Relaxed structures: P63/mmc CuScO2(10-10) on P63mc Al4SiC4(10-10)

2 cells of CuScO2(10-10) on 1 of Al4SiC4(10-10), with [1-210] along [1-210]; the film is strained by +1.8% and −4.9% in the plane and +2.2% along its normal. The learned potential PET-MAD placed the film on the substrate, for up to three pairs of terminations. DFT then relaxed up to 6 Å on each side of the interface, with the rest of the substrate held and the rest of the film rigid, and the same atoms of each slab alone.

The interface (64 Al, 64 C, 28 Cu, 56 O, 28 Sc and 16 Si atoms), relaxed in r2SCAN+rVV10:
256
Lattice="3.2699 0 0 0 21.6436 0 0 0 56" pbc="T T F"
Al 3.267 9.301 7.113
C 3.266 11.26 7.091
Al 3.267 13.108 7.391
Al 3.265 4.296 7.537
C 3.268 6.148 7.59
C 1.633 8.721 7.927
C 1.635 19.44 8.042
Al 1.634 21.414 8.02
Al 1.631 11.005 8.082
Si 1.633 6.824 8.164
C 1.632 3.312 8.272
C 1.633 14.046 8.262
Si 1.633 17.735 8.471
C 3.269 0.304 8.824
Al 3.269 2.263 9.002
Al 3.269 19.76 9.04
Al 3.268 15.06 9.072
C 3.267 17.047 9.153
Al 1.634 9.031 9.912
C 1.633 11.206 10.01
Al 1.636 4.339 10.057
C 1.635 6.318 10.132
Al 1.636 13.099 10.089
Al 3.268 0.038 10.858
C 3.268 8.739 10.918
C 3.268 19.523 10.943
C 3.269 3.289 10.995
Si 3.269 6.875 10.995
Al 3.268 10.827 10.954
C 3.268 14.152 11.014
Si 3.268 17.68 11.07
C 1.633 0.391 11.826
Al 1.635 2.327 11.89
Al 1.633 15.107 11.931
C 1.634 17.078 11.933
Al 1.633 19.899 11.904
Al 0 4.308 12.847
C 0 6.264 12.847
Al 0 9.041 12.847
C 0 11.232 12.847
Al 0 13.139 12.847
Al 1.635 0.054 13.791
C 1.635 3.329 13.791
Si 1.635 6.856 13.791
C 1.635 8.715 13.791
Al 1.635 10.876 13.791
C 1.635 14.151 13.791
Si 1.635 17.678 13.791
C 1.635 19.537 13.791
C 0 0.411 14.735
Al 0 2.317 14.735
Al 0 15.13 14.735
C 0 17.085 14.735
Al 0 19.863 14.735
Al 1.635 4.308 15.679
C 1.635 6.264 15.679
Al 1.635 9.041 15.679
C 1.635 11.232 15.679
Al 1.635 13.139 15.679
Al 0 0.054 16.622
C 0 3.329 16.622
Si 0 6.856 16.622
C 0 8.715 16.622
Al 0 10.876 16.622
C 0 14.151 16.622
Si 0 17.678 16.622
C 0 19.537 16.622
C 1.635 0.411 17.567
Al 1.635 2.317 17.567
Al 1.635 15.13 17.567
C 1.635 17.085 17.567
Al 1.635 19.863 17.567
Al 0 4.308 18.51
C 0 6.264 18.51
Al 0 9.041 18.51
C 0 11.232 18.51
Al 0 13.139 18.51
Al 1.635 0.054 19.454
C 1.635 3.329 19.454
Si 1.635 6.856 19.454
C 1.635 8.715 19.454
Al 1.635 10.876 19.454
C 1.635 14.151 19.454
Si 1.635 17.678 19.454
C 1.635 19.537 19.454
C 0 0.411 20.398
Al 0 2.317 20.398
Al 0 15.13 20.398
C 0 17.085 20.398
Al 0 19.863 20.398
Al 1.635 4.308 21.342
C 1.635 6.264 21.342
Al 1.635 9.041 21.342
C 1.635 11.232 21.342
Al 1.635 13.139 21.342
Al 0 0.054 22.286
C 0 3.329 22.286
Si 0 6.856 22.286
C 0 8.715 22.286
Al 0 10.876 22.286
C 0 14.151 22.286
Si 0 17.678 22.286
C 0 19.537 22.286
C 1.635 0.411 23.23
Al 1.635 2.317 23.23
Al 1.635 15.13 23.23
C 1.635 17.085 23.23
Al 1.635 19.863 23.23
Al 0.001 4.309 24.146
C 0.003 6.27 24.171
Al 0.002 9.058 24.209
C 0.002 11.209 24.235
Al 0 13.125 24.169
Al 1.626 0.037 25.121
C 1.636 3.312 25.052
Si 1.639 6.861 25.123
C 1.634 14.137 25.056
Si 1.631 17.686 25.077
C 1.628 19.549 25.135
C 1.638 8.714 25.199
Al 1.637 10.849 25.246
Al 3.268 2.292 25.99
Al 3.268 15.136 25.976
C 3.266 17.121 25.968
C 3.26 0.376 26.089
Al 3.262 19.875 26.076
Al 1.634 4.258 26.961
C 1.647 6.236 26.996
Al 1.635 13.124 27.03
Al 1.641 9 27.152
C 1.638 11.189 27.205
C 0.006 3.193 27.789
C 3.268 14.237 27.769
Si 3.256 17.678 27.847
Si 0.014 6.878 27.886
Al 3.241 0.025 27.992
C 3.246 19.553 28.022
C 0.006 8.673 28.159
Al 0.003 10.747 28.181
Al 1.636 15.194 28.623
Al 1.618 2.272 28.724
C 1.623 17.165 28.687
Al 1.61 19.866 28.941
C 1.6 0.301 29.017
O 0.032 6.076 29.473
Cu 3.02 4.184 29.679
O 0 11.558 29.832
Cu 0.046 13.511 29.761
O 1.849 2.775 30.438
O 1.615 14.849 30.408
Sc 1.667 6.302 30.897
Sc 1.647 16.827 30.942
Sc 1.71 0.836 31.124
Sc 1.636 11.376 31.114
Cu 0.039 19.667 31.613
O 0.016 17.825 31.706
O 0.023 7.068 31.899
O 0.054 21.491 31.914
Cu 0.013 8.815 32.092
O 0.004 10.564 32.168
O 1.652 5.266 32.718
O 1.644 12.504 32.817
Cu 1.656 3.497 32.928
Cu 1.648 14.287 32.922
O 1.654 16.079 32.971
O 1.663 1.709 33.066
Sc 0.019 6.111 33.788
Sc 0.019 17 33.826
Sc 0.03 0.771 33.904
Sc 0.01 11.656 33.888
O 1.655 7.101 34.708
Cu 1.65 8.888 34.744
O 1.646 10.679 34.818
O 1.655 17.962 34.764
Cu 1.657 19.713 34.878
O 1.661 21.471 34.853
O 0.016 1.749 35.73
Cu 0.019 3.524 35.731
O 0.021 5.299 35.729
O 0.016 12.57 35.73
Cu 0.019 14.346 35.731
O 0.021 16.121 35.729
Sc 1.651 0.819 36.678
Sc 1.656 6.229 36.678
Sc 1.651 11.641 36.678
Sc 1.656 17.051 36.678
O 0.022 7.16 37.625
Cu 0.019 8.935 37.625
O 0.016 10.71 37.627
O 0.022 17.981 37.625
Cu 0.019 19.757 37.625
O 0.016 21.532 37.627
O 1.651 1.749 38.572
Cu 1.654 3.524 38.573
O 1.656 5.299 38.571
O 1.651 12.57 38.572
Cu 1.654 14.346 38.573
O 1.656 16.121 38.571
Sc 0.016 0.819 39.52
Sc 0.021 6.229 39.52
Sc 0.016 11.641 39.52
Sc 0.021 17.051 39.52
O 1.657 7.16 40.467
Cu 1.654 8.935 40.467
O 1.65 10.71 40.469
O 1.657 17.981 40.467
Cu 1.654 19.757 40.467
O 1.65 21.532 40.469
O 0.016 1.749 41.414
Cu 0.019 3.524 41.414
O 0.021 5.299 41.413
O 0.016 12.57 41.414
Cu 0.019 14.346 41.414
O 0.021 16.121 41.413
Sc 1.651 0.819 42.362
Sc 1.656 6.229 42.362
Sc 1.651 11.641 42.362
Sc 1.656 17.051 42.362
O 0.022 7.16 43.309
Cu 0.019 8.935 43.309
O 0.016 10.71 43.311
O 0.022 17.981 43.309
Cu 0.019 19.757 43.309
O 0.016 21.532 43.311
O 1.649 1.757 44.23
Cu 1.655 3.524 44.246
O 1.658 5.292 44.229
O 1.649 12.579 44.23
Cu 1.655 14.346 44.246
O 1.658 16.114 44.229
Sc 0.013 0.871 45.186
Sc 0.022 6.177 45.186
Sc 0.013 11.693 45.186
Sc 0.022 16.999 45.186
O 1.659 7.16 46.089
Cu 1.652 8.934 46.072
O 1.648 10.709 46.086
O 1.659 17.982 46.089
Cu 1.652 19.755 46.072
O 1.648 21.531 46.086
Cu 0.019 3.522 46.963
Cu 0.019 14.344 46.963
O 0.013 1.75 47.088
O 0.025 5.294 47.085
O 0.013 12.572 47.088
O 0.025 16.116 47.085
Sc 1.644 0.626 47.978
Sc 1.654 6.416 47.98
Sc 1.644 11.448 47.978
Sc 1.654 17.238 47.98
O 0.02 7.128 48.922
Cu 0.017 8.928 48.918
O 0.008 10.727 48.913
O 0.02 17.95 48.922
Cu 0.017 19.75 48.918
O 0.008 21.549 48.913

The strained slab of P63/mmc CuScO2(10-10) alone (28 Cu, 56 O and 28 Sc atoms), relaxed in r2SCAN+rVV10:
112
Lattice="3.2699 0 0 0 21.6436 0 0 0 32" pbc="T T F"
O 0 1.707 6.601
Cu 0.001 3.504 6.635
O 0.002 5.301 6.604
O 0 12.529 6.601
Cu 0.001 14.326 6.634
O 0.002 16.122 6.604
Sc 1.635 0.997 7.542
Sc 1.637 6.014 7.542
Sc 1.635 11.819 7.542
Sc 1.637 16.835 7.542
O 0.002 7.148 8.431
O 3.269 10.687 8.433
O 0.002 17.969 8.431
O 3.269 21.508 8.433
Cu 0 8.917 8.572
Cu 0.001 19.739 8.572
O 1.634 1.736 9.432
Cu 1.636 3.507 9.443
O 1.637 5.277 9.433
O 1.634 12.558 9.432
Cu 1.636 14.328 9.444
O 1.637 16.099 9.433
Sc 3.269 0.745 10.334
Sc 0.003 6.269 10.334
Sc 3.269 11.567 10.335
Sc 0.003 17.091 10.334
O 1.638 7.154 11.289
Cu 1.636 8.918 11.253
O 1.634 10.683 11.29
O 1.638 17.976 11.289
Cu 1.636 19.74 11.253
O 1.634 21.505 11.29
O 3.268 1.732 12.214
Cu 0.002 3.507 12.214
O 0.004 5.283 12.213
O 3.268 12.554 12.214
Cu 0.002 14.329 12.214
O 0.004 16.104 12.213
Sc 1.634 0.803 13.162
Sc 1.639 6.213 13.162
Sc 1.634 11.624 13.162
Sc 1.639 17.034 13.162
O 0.005 7.143 14.109
Cu 0.002 8.918 14.109
O 3.268 10.693 14.111
O 0.005 17.965 14.109
Cu 0.002 19.74 14.109
O 3.268 21.515 14.111
O 1.633 1.732 15.056
Cu 1.637 3.507 15.056
O 1.639 5.283 15.055
O 1.633 12.554 15.056
Cu 1.637 14.329 15.056
O 1.639 16.104 15.055
Sc 3.268 0.803 16.004
Sc 0.004 6.213 16.004
Sc 3.268 11.624 16.004
Sc 0.004 17.034 16.004
O 1.64 7.143 16.951
Cu 1.637 8.918 16.951
O 1.633 10.693 16.953
O 1.64 17.965 16.951
Cu 1.637 19.74 16.951
O 1.633 21.515 16.953
O 3.268 1.732 17.898
Cu 0.002 3.507 17.898
O 0.004 5.283 17.897
O 3.268 12.554 17.898
Cu 0.002 14.329 17.898
O 0.004 16.104 17.897
Sc 1.634 0.803 18.846
Sc 1.639 6.213 18.846
Sc 1.634 11.624 18.846
Sc 1.639 17.034 18.846
O 0.005 7.143 19.793
Cu 0.002 8.918 19.793
O 3.268 10.693 19.795
O 0.005 17.965 19.793
Cu 0.002 19.74 19.793
O 3.268 21.515 19.795
O 1.632 1.741 20.714
Cu 1.637 3.508 20.73
O 1.641 5.276 20.713
O 1.632 12.563 20.714
Cu 1.637 14.329 20.73
O 1.641 16.098 20.713
Sc 3.265 0.855 21.669
Sc 0.005 6.161 21.67
Sc 3.265 11.677 21.669
Sc 0.005 16.983 21.67
O 1.641 7.143 22.572
Cu 1.635 8.917 22.556
O 1.63 10.693 22.57
O 1.641 17.965 22.572
Cu 1.635 19.739 22.556
O 1.63 21.514 22.57
Cu 0.002 3.506 23.447
Cu 0.002 14.328 23.447
O 3.266 1.734 23.572
O 0.008 5.277 23.569
O 3.266 12.556 23.572
O 0.008 16.099 23.569
Sc 1.626 0.61 24.462
Sc 1.637 6.4 24.464
Sc 1.626 11.432 24.462
Sc 1.637 17.221 24.464
O 0.003 7.112 25.406
Cu 0 8.912 25.402
O 3.261 10.711 25.397
O 0.003 17.934 25.406
Cu 0 19.734 25.402
O 3.261 21.533 25.397
